Relaxed point defects in Cs3VO5 (P212121)

Each is one defect in a periodic cell, named by the atoms that it adds and removes. Nearby atoms may have rearranged, and its site needn't be the most stable one. Unless it was free, the lattice is the bulk crystal's, which may come from another functional.

One interstitial V atom (Cs24O40V9, charge +2, atomic moments summing to 0.9 μB), loosely relaxed in r2SCAN:
73
Lattice="0 9.3469 -6.7686 0 9.3469 6.7686 12.9107 0 0" pbc="T T T"
Cs 8.124 9.532 -6.481
O 3.814 7.418 -5.112
O 1.301 10.479 -4.19
Cs 1.171 6.538 -4
Cs 4.185 9.99 -3.976
O 9.552 11.16 -4.02
V 7.948 12.138 -3.747
O 6.878 10.881 -3.507
Cs 11.576 9.179 -3.193
V 1.296 11.836 -3.165
Cs 11.118 13.783 -3.078
Cs 7.572 8.016 -2.801
O 3.014 12.45 -2.624
O 8.179 13.005 -2.353
O 12.892 11.681 -2.063
O 10.306 6.688 -1.959
O 2.714 11.301 -1.74
O 10.274 15.944 -1.578
O 0.119 16.135 -1.362
O 0.044 7.036 -1.346
Cs 5.288 2.137 -0.858
O 9.712 7.537 -0.901
Cs 5.556 12.03 -0.833
O 5.723 15.079 -0.652
O 10.001 16.967 -0.544
Cs 8.721 4.773 -0.366
O 5.395 5.38 -0.384
V 11.522 7.005 -0.397
O 5.798 8.336 -0.399
Cs 1.864 4.556 -0.334
Cs 1.498 9.342 -0.311
Cs 1.908 18.264 -0.263
V 11.747 16.209 -0.208
Cs 1.5 13.622 -0.142
V 4.94 7.043 0.256
O 3.287 7.246 0.347
V 5.26 16.431 0.323
O 11.513 5.573 0.506
Cs 8.478 14.457 0.453
Cs 11.589 11.407 0.602
Cs 12.064 2.18 0.691
O 11.682 8.345 0.686
O 11.695 14.766 0.681
O 3.512 15.68 0.69
Cs 8.396 9.134 0.936
O 12.213 17.483 0.855
V 5.544 4.8 1.397
O 6.576 16.599 1.414
O 9.27 2.727 1.633
O 4.178 3.968 1.755
O 9.002 12.015 1.814
O 7.034 4.014 1.907
O 5.48 6.585 1.953
O 6.33 11.745 1.978
Cs 0.653 6.911 2.402
O 0.848 12.814 2.499
O 0.9 3.853 2.637
O 1.18 10.071 2.723
Cs 4.398 9.707 2.766
O 9.521 11.146 2.897
V 7.608 11.583 3.123
Cs 5.02 14.222 3.072
Cs 11.11 13.656 3.485
V 1.248 11.539 3.581
O 7.235 10.099 3.922
Cs 11.306 9.233 3.97
O 3.01 12.227 3.966
Cs 3.613 5.935 4.174
Cs 7.495 7.015 4.152
O 7.435 12.858 4.213
O 12.89 11.6 4.734
O 2.691 11.137 4.927
O 5.189 8.427 6.061

One interstitial V atom (Cs24O40V9, charge -2, atomic moments summing to 0.8 μB), loosely relaxed in r2SCAN:
73
Lattice="0 9.3469 -6.7686 0 9.3469 6.7686 12.9107 0 0" pbc="T T T"
Cs 7.797 9.653 -6.533
O 12.011 9.094 -5.345
O 3.711 7.579 -5.141
O 8.979 11.755 -4.761
O 6.191 11.917 -4.551
O 9.919 7.132 -4.49
O 0.872 12.469 -4.446
Cs 1 7.034 -4.027
O 1.82 9.928 -3.831
V 7.669 11.923 -3.65
Cs 4.679 9.644 -3.459
Cs 10.953 4.691 -3.24
V 1.413 11.43 -3.178
Cs 11.004 13.189 -3.211
O 7.827 4.308 -2.976
Cs 7.631 7.386 -2.773
O 7.769 13.431 -2.824
O 2.937 12.478 -2.717
Cs 10.78 9.419 -2.647
O 7.643 10.613 -2.514
O 0.119 11.315 -2.05
O 2.858 11.417 -1.675
O 10.094 6.708 -1.313
O 12.819 6.925 -1.315
O 0.277 16.346 -1.153
V 11.541 15.826 -1.021
O 5.533 5.912 -0.857
O 5.524 15.179 -0.789
Cs 5.476 12.219 -0.728
O 10.101 17.11 -0.678
O 5.14 8.643 -0.595
O 11.385 14.202 -0.463
Cs 5.038 2.912 -0.414
Cs 1.47 4.528 -0.367
Cs 1.859 9.049 -0.252
Cs 1.594 13.832 -0.319
O 9.816 7.62 -0.173
V 11.625 6.931 -0.07
Cs 1.794 18.593 -0.057
V 5.088 16.531 0.192
Cs 8.274 4.996 0.282
V 5.149 7.176 0.255
Cs 11.438 2.286 0.366
Cs 7.874 9.678 0.459
Cs 8.364 14.509 0.507
Cs 11.833 11.478 0.648
O 11.701 5.434 0.722
O 3.434 6.433 0.693
O 3.387 15.813 0.704
O 12.17 8.178 0.984
V 10.806 17.267 1.009
O 6.389 16.662 1.308
O 6.457 7.173 1.373
O 3.713 7.525 1.662
O 9.182 12.022 1.886
O 6.369 11.97 2.067
O 1.298 10.535 2.484
O 0.939 13.262 2.504
Cs 0.877 6.384 2.844
O 9.157 10.989 2.959
Cs 4.818 14.447 3.049
Cs 4.916 5.17 3.189
V 7.618 12.057 3.245
Cs 4.54 9.798 3.256
V 1.272 11.894 3.489
Cs 11.535 9.281 3.685
Cs 8.198 7.058 3.933
O 10.997 6.488 4.037
O 3.008 12.487 4.064
O 7.038 11.134 4.571
O 12.834 11.823 4.551
O 2.599 11.372 4.957
O 5.012 8.572 5.993

One interstitial O atom (Cs24O41V8, charge -2), loosely relaxed in r2SCAN:
73
Lattice="0 9.3469 -6.7686 0 9.3469 6.7686 12.9107 0 0" pbc="T T T"
O 11.992 8.202 -5.744
O 3.868 7.438 -5.097
O 6.392 11.649 -4.706
O 9.352 10.906 -4.05
Cs 1.289 6.542 -3.868
O 1.376 10.069 -3.898
V 7.695 11.767 -3.603
Cs 5.282 5.102 -3.519
Cs 8.22 7.888 -3.317
Cs 4.595 9.495 -3.219
Cs 10.889 13.63 -3.205
V 1.306 11.569 -3.104
Cs 11.623 9.108 -2.955
O 7.791 13.301 -2.874
O 2.969 12.29 -2.532
O 7.305 10.647 -2.348
O 12.814 11.638 -2.099
O 10.315 6.616 -1.665
O 10.256 15.902 -1.574
O 6.562 6.866 -1.473
O 2.592 11.242 -1.544
O 0.098 6.934 -1.179
O 0.066 16.216 -1.113
O 4.398 5.503 -0.86
O 5.591 15.169 -0.909
Cs 5.226 2.704 -0.668
O 10.01 7.696 -0.691
Cs 5.312 12.185 -0.625
O 9.921 16.976 -0.603
O 4.779 8.538 -0.421
Cs 1.739 4.595 -0.289
V 5.296 6.886 -0.252
Cs 1.495 13.758 -0.221
Cs 1.965 18.294 -0.15
V 11.646 6.884 -0.136
V 11.618 16.267 -0.066
Cs 7.958 0.348 0.06
Cs 8.396 5.034 0.056
Cs 8.367 14.337 0.139
Cs 2.034 8.868 0.159
V 5.216 16.453 0.173
Cs 7.68 9.289 0.321
O 11.537 5.378 0.65
Cs 11.892 2.024 0.71
Cs 11.83 11.123 0.67
O 3.534 15.688 0.723
O 11.522 14.825 0.815
O 11.955 8.075 1.066
O 3.362 6.598 1.201
O 6.271 6.661 1.184
O 6.599 16.525 1.194
O 9.142 2.648 1.723
O 9.142 12.063 1.676
O 6.441 11.845 2.065
O 3.422 7.433 2.419
O 1.002 3.414 2.466
O 9.531 10.945 2.574
O 0.749 12.934 2.56
O 1.109 10.224 2.741
Cs 4.692 4.867 2.842
Cs 0.96 6.449 2.856
Cs 4.467 9.752 3.112
V 7.787 11.587 3.101
V 1.147 11.646 3.644
Cs 10.924 13.63 3.601
Cs 11.344 9.077 3.822
Cs 7.379 7.144 3.852
O 7.393 10.149 3.964
O 2.899 12.324 4.031
O 7.872 12.849 4.227
O 12.738 11.604 4.755
O 2.57 11.272 5.033
O 5.115 8.547 6.058

One interstitial O atom (Cs24O41V8, charge -1, atomic moments summing to 0.8 μB), loosely relaxed in r2SCAN:
73
Lattice="0 9.3469 -6.7686 0 9.3469 6.7686 12.9107 0 0" pbc="T T T"
O 11.881 8.222 -5.721
O 3.879 7.435 -5.126
O 6.364 11.572 -4.717
O 0.943 12.81 -4.252
O 9.342 10.872 -4.064
O 1.375 10.114 -3.952
Cs 1.253 6.552 -3.942
V 7.668 11.693 -3.618
Cs 5.232 5.118 -3.52
Cs 8.335 7.866 -3.454
Cs 4.61 9.465 -3.242
V 1.324 11.585 -3.108
Cs 10.77 13.404 -3.04
Cs 11.656 9.12 -2.942
O 7.729 13.225 -2.878
O 3.013 12.291 -2.589
O 7.833 3.443 -2.47
O 7.303 10.569 -2.367
O 12.873 11.596 -2.044
O 10.36 6.595 -1.704
O 6.644 6.912 -1.566
O 2.664 11.233 -1.603
O 10.321 15.878 -1.641
O 0.138 6.946 -1.187
O 5.586 15.179 -0.978
O 0.103 16.267 -1.026
O 10.015 7.679 -0.752
Cs 5.244 2.698 -0.673
O 9.92 16.947 -0.687
O 4.446 5.612 -0.609
Cs 5.335 12.17 -0.62
Cs 1.709 4.559 -0.267
V 5.489 6.953 -0.292
O 4.776 8.521 -0.317
Cs 1.546 13.776 -0.27
V 11.662 6.914 -0.171
Cs 1.991 18.341 -0.154
V 11.602 16.278 -0.055
Cs 7.963 0.346 -0.001
Cs 8.493 5.008 0.055
Cs 1.96 8.931 0.095
Cs 8.353 14.359 0.124
V 5.214 16.455 0.117
Cs 7.852 9.366 0.313
Cs 11.888 2.018 0.724
O 11.559 5.432 0.661
Cs 11.832 11.211 0.698
O 3.555 15.678 0.701
O 11.493 14.827 0.811
O 11.938 8.142 1.006
O 6.6 16.52 1.136
O 6.372 6.755 1.194
O 2.94 6.507 1.577
O 9.117 2.618 1.717
O 9.082 12.094 1.684
O 6.395 11.885 2.1
O 0.794 12.943 2.535
O 9.529 10.995 2.576
O 3.192 7.27 2.662
O 1.133 10.235 2.735
Cs 4.846 4.795 2.83
Cs 0.455 6.395 2.951
Cs 4.508 9.729 3.036
V 7.757 11.59 3.108
V 1.204 11.667 3.625
Cs 10.936 13.623 3.58
Cs 7.515 7.134 3.865
Cs 11.308 9.216 3.885
O 7.377 10.104 3.89
O 2.968 12.341 3.988
O 12.817 11.659 4.765
O 2.642 11.29 4.993
O 5.099 8.554 6.009

Cs in place of one V atom (Cs25O40V7, charge +2), loosely relaxed in r2SCAN:
72
Lattice="0 9.3469 -6.7686 0 9.3469 6.7686 12.9107 0 0" pbc="T T T"
Cs 7.894 9.638 -6.325
O 12.07 8.643 -6.097
O 3.838 7.336 -5.214
O 6.333 11.779 -4.488
Cs 1.18 11.208 -4.361
Cs 1.228 6.577 -3.999
O 1.827 9.314 -3.959
O 9.525 11.222 -4.025
V 7.729 11.773 -3.469
Cs 4.692 9.522 -3.446
Cs 10.772 13.968 -3.411
Cs 11.307 8.955 -3.266
O 7.836 3.966 -2.749
Cs 7.559 7.363 -2.717
O 7.745 13.187 -2.548
O 7.47 10.431 -2.424
O 2.966 12.293 -2.335
O 10.191 6.676 -1.764
O 2.379 11.3 -1.585
O 1.001 11.397 -1.535
O 10.221 16.047 -1.508
O 12.903 6.966 -1.346
O 12.894 16.298 -1.293
O 5.552 5.843 -0.934
O 5.737 15.139 -0.866
O 9.941 7.746 -0.778
Cs 5.316 2.776 -0.592
Cs 1.486 4.542 -0.579
O 9.847 17.129 -0.59
O 5.105 8.543 -0.537
Cs 5.506 12.086 -0.55
V 11.577 6.906 -0.259
Cs 1.36 13.985 -0.324
Cs 1.944 8.788 -0.136
V 11.631 16.537 -0.139
Cs 11.241 2.234 0.12
Cs 8.324 5.049 0.085
V 5.189 7.041 0.246
V 5.27 16.431 0.16
Cs 8.453 14.433 0.3
O 11.431 5.366 0.425
Cs 7.975 9.533 0.412
O 3.547 15.643 0.581
Cs 11.833 11.042 0.664
O 3.504 6.248 0.758
O 11.965 8.023 0.994
O 11.638 15.264 0.968
O 6.529 7.026 1.316
O 6.541 16.532 1.313
O 3.806 7.304 1.735
O 8.97 2.851 1.791
O 9.188 12.062 1.752
O 0.449 3.734 2.034
O 6.46 11.783 2.143
O 0.892 12.772 2.311
Cs 1.119 6.567 2.745
O 1.333 10.064 2.675
O 9.488 11.054 2.772
Cs 4.99 14.223 3.004
Cs 4.58 9.707 3.141
Cs 4.959 4.894 3.175
V 7.775 11.81 3.246
V 1.286 11.562 3.463
Cs 11.03 13.731 3.499
Cs 11.429 9.101 3.747
O 2.995 12.308 3.963
Cs 7.569 7.498 4.076
O 7.379 10.611 4.407
O 12.877 11.597 4.553
O 2.681 11.289 4.969
O 5.213 8.504 6.015
Cs 2.008 8.864 6.345

Cs in place of one V atom (Cs25O40V7, charge -2), loosely relaxed in r2SCAN:
72
Lattice="0 9.3469 -6.7686 0 9.3469 6.7686 12.9107 0 0" pbc="T T T"
Cs 7.986 9.601 -6.366
O 12.041 8.458 -6.021
O 3.825 7.286 -5.222
O 6.399 11.816 -4.657
Cs 1.098 6.489 -4.162
O 9.427 11.083 -4.161
Cs 1.377 11.304 -3.765
O 1.608 9.183 -3.62
V 7.75 11.807 -3.591
Cs 4.613 9.697 -3.481
Cs 11.066 13.613 -3.09
Cs 11.375 9.161 -3.033
O 7.718 3.917 -2.674
Cs 7.537 7.392 -2.728
O 7.814 13.254 -2.711
O 7.434 10.518 -2.489
O 3.493 12.454 -2.389
O 12.334 11.508 -1.85
O 10.141 6.559 -1.726
O 10.26 16.013 -1.648
O 3.104 11.318 -1.546
O 12.871 6.856 -1.358
O 0.057 16.268 -1.276
O 5.792 15.327 -1.023
O 5.558 5.76 -0.871
O 5.295 8.49 -0.774
O 9.857 7.609 -0.712
O 9.889 17.1 -0.702
Cs 5.316 2.708 -0.597
Cs 5.557 12.249 -0.599
Cs 1.393 13.507 -0.648
Cs 1.583 4.585 -0.508
Cs 1.87 9.104 -0.469
V 11.555 6.833 -0.261
V 11.632 16.431 -0.201
Cs 1.963 18.231 -0.173
Cs 8.331 5.041 0.174
V 5.222 7.098 0.174
Cs 8.505 14.446 0.173
V 5.281 16.465 0.163
Cs 7.997 9.609 0.323
Cs 11.644 2.226 0.513
O 11.472 5.311 0.476
O 3.62 15.582 0.509
O 3.458 6.47 0.612
Cs 11.765 11.137 0.664
O 11.524 15.083 0.82
O 11.926 7.999 0.953
O 6.55 7.129 1.274
O 6.573 16.458 1.309
O 3.826 7.547 1.562
O 9.077 2.835 1.674
O 9.028 12.116 1.778
O 0.948 3.911 2.228
O 6.31 11.751 2.229
O 0.918 12.759 2.432
Cs 1.134 6.734 2.677
O 9.354 11.035 2.745
O 1.314 10.048 2.812
Cs 4.866 4.929 3.027
Cs 4.878 14.251 3.033
Cs 4.501 9.685 3.253
V 7.671 11.783 3.268
Cs 10.983 13.664 3.514
V 1.263 11.55 3.592
Cs 11.376 9.123 3.738
Cs 7.626 7.444 3.972
O 2.986 12.258 4.08
O 7.341 10.54 4.418
O 12.816 11.594 4.651
O 2.632 11.249 5.113
O 5.185 8.63 6.157

Cs in place of one V atom (Cs25O40V7, charge +1, atomic moments summing to 0.9 μB), loosely relaxed in r2SCAN:
72
Lattice="0 9.3469 -6.7686 0 9.3469 6.7686 12.9107 0 0" pbc="T T T"
Cs 7.902 9.631 -6.321
O 12.062 8.721 -6.159
O 3.85 7.35 -5.223
O 6.308 11.773 -4.508
Cs 1.117 11.198 -4.3
Cs 1.289 6.562 -3.958
O 9.509 11.203 -4.037
O 1.74 9.299 -3.876
Cs 4.671 9.511 -3.478
V 7.713 11.762 -3.498
Cs 10.743 13.949 -3.429
Cs 11.278 8.876 -3.334
O 7.84 3.958 -2.772
Cs 7.541 7.365 -2.7
O 7.742 13.175 -2.572
O 7.452 10.424 -2.445
O 2.976 12.306 -2.285
O 10.175 6.653 -1.773
O 2.416 11.328 -1.517
O 1.05 11.381 -1.451
O 10.25 16.038 -1.518
O 12.892 6.943 -1.347
O 0.011 16.32 -1.288
O 5.535 5.839 -0.932
O 5.771 15.149 -0.874
O 9.928 7.746 -0.795
Cs 5.314 2.761 -0.633
Cs 1.5 4.517 -0.577
Cs 5.568 12.12 -0.57
O 9.844 17.136 -0.605
O 5.09 8.539 -0.54
V 11.554 6.903 -0.272
Cs 1.342 14.017 -0.284
V 11.637 16.588 -0.161
Cs 1.944 8.744 -0.131
Cs 11.225 2.261 0.113
Cs 8.319 5.047 0.076
V 5.286 16.423 0.178
V 5.176 7.04 0.253
Cs 8.489 14.47 0.306
O 11.404 5.374 0.435
Cs 7.983 9.527 0.415
O 3.571 15.629 0.553
Cs 11.821 11.031 0.693
O 3.505 6.236 0.761
O 11.943 8.031 0.976
O 11.664 15.355 0.998
O 6.526 7.019 1.314
O 6.564 16.52 1.328
O 3.8 7.315 1.741
O 9.189 12.083 1.725
O 8.956 2.848 1.773
O 0.448 3.745 2.034
O 6.457 11.756 2.136
O 0.895 12.766 2.319
Cs 1.107 6.584 2.737
O 1.326 10.057 2.685
O 9.492 11.046 2.747
Cs 4.991 14.214 2.976
Cs 4.97 4.913 3.168
Cs 4.561 9.704 3.154
V 7.792 11.798 3.219
V 1.294 11.556 3.48
Cs 11.023 13.717 3.485
Cs 11.409 9.111 3.759
O 2.993 12.314 3.953
Cs 7.582 7.501 4.085
O 7.413 10.604 4.399
O 12.875 11.598 4.56
O 2.682 11.275 4.97
O 5.234 8.506 6.035
Cs 2.051 8.873 6.384

Cs in place of one V atom (Cs25O40V7, charge -1, atomic moments summing to 0.8 μB), loosely relaxed in r2SCAN:
72
Lattice="0 9.3469 -6.7686 0 9.3469 6.7686 12.9107 0 0" pbc="T T T"
Cs 7.974 9.602 -6.365
O 12.06 8.462 -6.01
O 3.806 7.298 -5.224
O 6.399 11.798 -4.643
Cs 1.134 6.488 -4.123
O 9.453 11.087 -4.131
Cs 1.342 11.286 -3.8
O 1.599 9.225 -3.59
V 7.753 11.788 -3.579
Cs 4.636 9.646 -3.504
Cs 11.011 13.692 -3.186
Cs 11.344 9.043 -3.11
O 7.753 3.918 -2.696
Cs 7.536 7.361 -2.721
O 7.815 13.234 -2.697
O 7.437 10.498 -2.481
O 3.433 12.45 -2.399
O 12.416 11.477 -1.801
O 10.164 6.569 -1.713
O 3.061 11.363 -1.569
O 10.27 16.003 -1.624
O 12.888 6.854 -1.339
O 0.067 16.275 -1.275
O 5.782 15.324 -1.016
O 5.554 5.755 -0.876
O 5.264 8.485 -0.777
O 9.882 7.626 -0.707
O 9.902 17.09 -0.681
Cs 5.321 2.703 -0.62
Cs 5.575 12.258 -0.607
Cs 1.402 13.618 -0.59
Cs 1.563 4.555 -0.475
Cs 1.896 9.07 -0.431
V 11.572 6.843 -0.241
V 11.65 16.431 -0.189
Cs 1.973 18.24 -0.205
Cs 8.33 5.034 0.167
V 5.208 7.089 0.169
Cs 8.496 14.471 0.205
V 5.266 16.469 0.159
Cs 7.974 9.588 0.333
Cs 11.594 2.199 0.454
O 11.481 5.332 0.519
O 3.597 15.596 0.507
O 3.448 6.45 0.615
Cs 11.749 11.103 0.729
O 11.566 15.081 0.829
O 11.949 8.026 0.956
O 6.538 7.124 1.268
O 6.55 16.474 1.312
O 3.815 7.53 1.563
O 9.085 2.829 1.697
O 9.058 12.112 1.75
O 6.339 11.757 2.209
O 0.89 3.884 2.306
O 0.89 12.755 2.385
Cs 1.15 6.747 2.69
O 9.387 11.036 2.722
O 1.288 10.054 2.788
Cs 4.916 4.944 3.022
Cs 4.893 14.244 3.019
Cs 4.503 9.7 3.228
V 7.701 11.784 3.248
Cs 10.976 13.68 3.514
V 1.247 11.561 3.562
Cs 11.371 9.111 3.761
Cs 7.619 7.471 3.986
O 2.957 12.283 4.055
O 7.369 10.545 4.401
O 12.804 11.611 4.623
O 2.619 11.261 5.082
O 5.174 8.63 6.149

Cs in place of one V atom (Cs25O40V7, charge -3, atomic moments summing to 0.9 μB), loosely relaxed in r2SCAN:
72
Lattice="0 9.3469 -6.7686 0 9.3469 6.7686 12.9107 0 0" pbc="T T T"
Cs 8.043 9.586 -6.343
O 11.981 8.506 -6.056
O 6.404 11.813 -4.67
Cs 1.124 6.409 -4.161
O 9.425 11.084 -4.142
Cs 1.398 11.385 -3.722
O 1.739 8.869 -3.602
V 7.752 11.83 -3.597
Cs 4.577 9.713 -3.409
Cs 11.502 9.177 -3.087
Cs 11.108 13.617 -3.138
Cs 7.484 7.474 -2.755
O 7.816 13.3 -2.758
O 7.707 3.899 -2.651
O 7.434 10.576 -2.458
O 3.599 12.457 -2.289
O 10.065 6.644 -1.864
O 12.325 11.54 -1.757
O 10.297 15.978 -1.663
O 12.789 6.862 -1.368
O 3.187 11.361 -1.378
O 0.081 16.269 -1.217
O 5.858 15.375 -1.098
O 5.531 5.759 -0.879
O 9.795 7.677 -0.83
O 5.325 8.491 -0.77
O 9.878 17.064 -0.737
Cs 5.291 2.671 -0.574
Cs 1.59 4.66 -0.566
Cs 1.389 13.501 -0.62
Cs 1.86 9.084 -0.549
Cs 5.653 12.304 -0.536
V 11.438 6.839 -0.316
V 11.627 16.438 -0.187
Cs 1.965 18.243 -0.021
Cs 8.28 5.008 0.141
Cs 8.549 14.42 0.142
V 5.332 16.456 0.137
V 5.227 7.1 0.173
O 11.213 5.29 0.306
Cs 8.002 9.624 0.329
O 3.705 15.5 0.447
Cs 11.722 2.342 0.561
O 3.461 6.502 0.611
Cs 11.752 11.096 0.718
O 11.496 15.118 0.869
O 11.784 7.937 0.97
O 6.561 7.111 1.268
O 6.624 16.422 1.282
O 3.879 16.54 1.504
O 3.85 7.571 1.561
O 9.084 2.822 1.673
O 9.008 12.11 1.805
O 0.708 4.211 1.947
O 6.292 11.7 2.286
O 0.93 12.707 2.424
Cs 1.145 6.801 2.688
O 1.303 10.009 2.837
O 9.342 11.022 2.763
Cs 4.849 4.924 3.026
Cs 4.89 14.23 3.046
Cs 4.482 9.641 3.315
V 7.664 11.757 3.306
V 1.262 11.515 3.605
Cs 10.972 13.658 3.559
Cs 11.39 9.129 3.763
Cs 7.682 7.417 3.932
O 2.997 12.209 4.077
O 7.367 10.52 4.47
O 12.808 11.582 4.653
O 2.624 11.225 5.132
O 5.207 8.651 6.194

Cs in place of one O atom (Cs25O39V8, charge +1), loosely relaxed in r2SCAN:
72
Lattice="0 9.3469 -6.7686 0 9.3469 6.7686 12.9107 0 0" pbc="T T T"
Cs 8.077 9.535 -6.283
Cs 1.694 9.698 -6.116
O 11.976 8.396 -5.698
O 3.818 7.585 -5.011
O 0.906 12.266 -4.606
O 6.239 11.669 -4.508
O 9.314 11.056 -3.957
Cs 1.157 6.679 -3.932
Cs 4.936 5.023 -3.594
V 7.584 11.739 -3.448
Cs 4.511 9.625 -3.18
O 1.508 9.907 -3.194
Cs 11.112 4.383 -3.1
V 1.306 11.615 -3.044
Cs 10.686 13.548 -2.997
Cs 11.417 9.222 -2.873
Cs 7.652 7.492 -2.678
O 7.589 13.218 -2.61
O 7.849 3.884 -2.521
O 2.751 12.337 -2.432
O 7.29 10.502 -2.283
O 0.006 11.915 -1.939
O 10.181 6.603 -1.549
O 10.399 15.959 -1.547
O 0.003 6.747 -1.236
O 0.215 16.491 -1.079
O 5.522 6.228 -0.953
O 5.496 15.397 -0.907
Cs 5.436 2.465 -0.662
Cs 5.326 12.37 -0.632
O 10.029 17.071 -0.639
Cs 1.665 4.352 -0.498
O 9.927 7.654 -0.529
O 5.275 18.077 -0.44
O 4.923 8.847 -0.261
Cs 1.793 8.912 -0.164
Cs 1.513 13.888 -0.185
V 11.599 6.795 -0.13
V 11.74 16.446 -0.049
Cs 8.229 5.117 0.283
V 5.068 7.261 0.337
Cs 8.458 14.449 0.285
V 5.238 16.566 0.341
Cs 11.416 2.212 0.461
Cs 8.014 9.657 0.496
O 11.512 5.307 0.7
O 3.435 6.368 0.737
Cs 11.883 11.275 0.769
O 11.725 15.007 0.845
O 3.52 15.854 0.78
O 12.075 7.977 1.025
O 6.369 7.186 1.449
O 6.574 16.428 1.404
O 3.566 7.36 1.836
O 8.923 2.78 1.856
O 9.302 12.196 1.851
O 6.612 12.195 1.988
Cs 4.687 10.144 2.538
Cs 0.77 5.969 2.639
O 1.33 10.15 2.628
O 0.985 12.886 2.58
O 9.598 11.164 2.877
Cs 4.805 4.799 2.984
V 7.835 11.916 3.187
V 1.356 11.544 3.593
Cs 11.501 9.054 3.755
O 7.247 10.535 4.037
Cs 7.529 7.47 4.129
O 3.092 12.205 4.078
Cs 2.912 7.922 4.657
O 0.079 11.507 4.739
O 2.826 11.01 4.927

V in place of one Cs atom (Cs23O40V9, charge -2, atomic moments summing to 3 μB), loosely relaxed in r2SCAN:
72
Lattice="0 9.3469 -6.7686 0 9.3469 6.7686 12.9107 0 0" pbc="T T T"
O 12.105 8.314 -5.986
O 3.816 7.39 -5.104
Cs 1.114 6.599 -4.125
O 1.161 10.121 -4.016
O 9.475 11.069 -4.029
V 7.738 11.907 -3.663
Cs 4.33 9.719 -3.583
Cs 10.896 13.686 -3.288
V 1.139 11.603 -3.2
Cs 11.374 9.076 -3.149
Cs 7.585 7.696 -2.932
O 7.122 10.542 -2.669
O 2.848 12.321 -2.693
O 7.742 13.313 -2.694
O 12.701 11.611 -2.131
O 10.168 6.59 -1.743
O 2.508 11.261 -1.707
O 10.255 15.969 -1.635
O 0.011 6.87 -1.369
O 0.067 16.219 -1.356
O 5.603 6.433 -1.133
O 9.935 7.67 -0.751
O 5.556 14.903 -0.754
Cs 5.327 11.959 -0.668
O 9.926 17.048 -0.662
Cs 1.766 4.257 -0.45
Cs 1.504 13.799 -0.383
V 11.594 6.831 -0.279
O 5.052 8.958 -0.235
V 11.671 16.341 -0.233
Cs 1.892 8.951 -0.149
Cs 8.173 4.991 0.037
Cs 7.787 0.4 0.071
Cs 8.385 14.384 0.214
V 5.168 16.281 0.202
V 5.172 7.335 0.256
Cs 8.006 9.579 0.324
O 3.415 2.14 0.539
O 11.496 5.326 0.497
Cs 11.818 11.141 0.548
Cs 11.822 2.016 0.586
V 5.055 2.591 0.573
O 3.532 6.448 0.638
O 11.617 14.955 0.733
O 11.979 8.01 0.922
O 3.525 15.523 0.855
O 6.563 16.515 1.184
O 6.481 7.129 1.346
O 9.108 2.667 1.65
O 9.228 12.106 1.65
O 3.701 7.439 1.74
O 6.384 2.812 1.797
O 6.549 11.842 2.066
O 0.637 12.844 2.236
O 0.76 3.513 2.455
Cs 1.033 6.528 2.626
O 1.266 10.105 2.556
O 9.691 11.04 2.57
V 7.911 11.614 3.1
Cs 4.751 5.026 3.15
Cs 4.59 9.824 3.256
V 1.243 11.65 3.328
Cs 4.994 14.011 3.376
Cs 11.03 13.629 3.607
Cs 11.473 9.139 3.757
O 7.587 10.136 3.916
O 2.806 12.102 3.859
Cs 7.539 7.181 4.053
O 8.015 12.891 4.193
O 0.147 11.567 4.68
O 5.021 8.224 5.886
Cs 2.056 9.166 6.453

V in place of one Cs atom (Cs23O40V9, charge -1, atomic moments summing to 2.2 μB), loosely relaxed in r2SCAN:
72
Lattice="0 9.3469 -6.7686 0 9.3469 6.7686 12.9107 0 0" pbc="T T T"
O 12.127 8.31 -5.984
O 3.788 7.354 -5.14
Cs 1.11 6.555 -4.119
O 1.151 10.186 -4.07
O 9.458 11.222 -3.833
Cs 4.186 9.737 -3.722
V 7.694 11.961 -3.739
Cs 10.963 13.79 -3.297
Cs 11.399 9.063 -3.169
V 1.149 11.645 -3.216
O 6.95 10.689 -2.904
Cs 7.479 7.708 -2.843
O 7.804 13.313 -2.765
O 2.869 12.323 -2.687
O 7.95 3.44 -2.452
O 12.697 11.644 -2.165
O 10.168 6.63 -1.801
O 2.507 11.25 -1.725
O 10.233 15.972 -1.6
O 0.011 6.88 -1.365
O 0.052 16.22 -1.362
O 5.646 6.241 -1.071
O 9.907 7.695 -0.801
O 5.616 14.865 -0.723
Cs 5.286 11.916 -0.579
O 9.92 17.052 -0.624
Cs 1.734 4.266 -0.443
O 5.234 8.843 -0.378
Cs 1.469 13.785 -0.379
V 11.569 6.862 -0.306
Cs 1.896 8.957 -0.183
V 11.67 16.337 -0.222
Cs 7.666 0.361 -0.04
Cs 8.283 5.041 0.013
V 5.22 7.256 0.241
V 5.172 16.249 0.206
Cs 8.42 14.414 0.312
O 3.577 2.08 0.528
V 5.115 2.797 0.481
O 11.455 5.36 0.475
Cs 11.859 2.007 0.582
O 3.532 6.455 0.617
Cs 8.087 9.459 0.569
Cs 11.811 11.161 0.555
O 11.633 14.95 0.743
O 3.525 15.48 0.824
O 11.937 8.042 0.897
O 6.54 16.531 1.215
O 6.499 7.062 1.366
O 9.07 2.535 1.671
O 6.478 3.036 1.726
O 3.738 7.487 1.672
O 9.198 12.119 1.723
O 6.536 11.843 2.103
O 0.674 12.816 2.277
O 0.797 3.587 2.466
Cs 1.054 6.644 2.618
O 1.267 10.057 2.593
O 9.717 11.08 2.641
V 7.894 11.59 3.137
Cs 4.653 5.103 3.218
Cs 4.576 9.797 3.27
Cs 4.934 13.971 3.349
V 1.257 11.604 3.364
Cs 11.039 13.614 3.634
Cs 11.426 9.144 3.781
O 7.583 10.048 3.844
O 2.814 12.033 3.926
Cs 7.563 7.142 4.071
O 0.141 11.533 4.703
O 5.022 8.165 5.858
Cs 2.035 9.131 6.388
